Relaxed crystal structures

Cd2P3I (C2/c), relaxed in PBE:
{"group": "C2/c", "cell": {"a": 8.377, "b": 9.409, "c": 7.636, "beta": 99.52}, "sites": [["Cd", "8f", 0.2498, 0.1435, 0.2214], ["P", "4e", 0, 0.3052, 0.25], ["P", "8f", 0.1106, 0.4549, 0.4611], ["I", "4e", 0, 0.8801, 0.25]]}

K2PtP2 (Cmcm), relaxed in PBE:
{"group": "Cmcm", "cell": {"a": 5.855, "b": 17.62, "c": 5.423}, "sites": [["K", "4c", 0, 0.5787, 0.25], ["K", "4c", 0, 0.2808, 0.25], ["Pt", "4c", 0, 0.02, 0.25], ["P", "8f", 0, 0.1184, 0.5456]]}

K2PtP2 (Cmcm), relaxed in PBE:
{"group": "Cmcm", "cell": {"a": 10.235, "b": 7.989, "c": 6.238}, "sites": [["K", "8g", 0.1983, 0.419, 0.25], ["Pt", "4c", 0, 0.0519, 0.25], ["P", "8f", 0, 0.2233, 0.5641]]}

K3BP2 (R-3c), relaxed in PBE:
{"group": "R-3c", "cell": {"a": 9.056, "c": 15.874}, "sites": [["K", "18e", 0.2875, 0, 0.25], ["B", "6b", 0, 0, 0], ["P", "12c", 0, 0, 0.1128]]}

KBeP (P63/mmc), relaxed in PBE:
{"group": "P6_3/mmc", "cell": {"a": 3.747, "c": 10.364}, "sites": [["K", "2a", 0, 0, 0], ["Be", "2d", "1/3", "2/3", 0.75], ["P", "2c", "1/3", "2/3", 0.25]]}

Rb3P (P63/mmc), relaxed in PBE:
{"group": "P6_3/mmc", "cell": {"a": 6.049, "c": 10.644}, "sites": [["Rb", "2b", 0, 0, 0.25], ["Rb", "4f", "1/3", "2/3", 0.5776], ["P", "2c", "1/3", "2/3", 0.25]]}
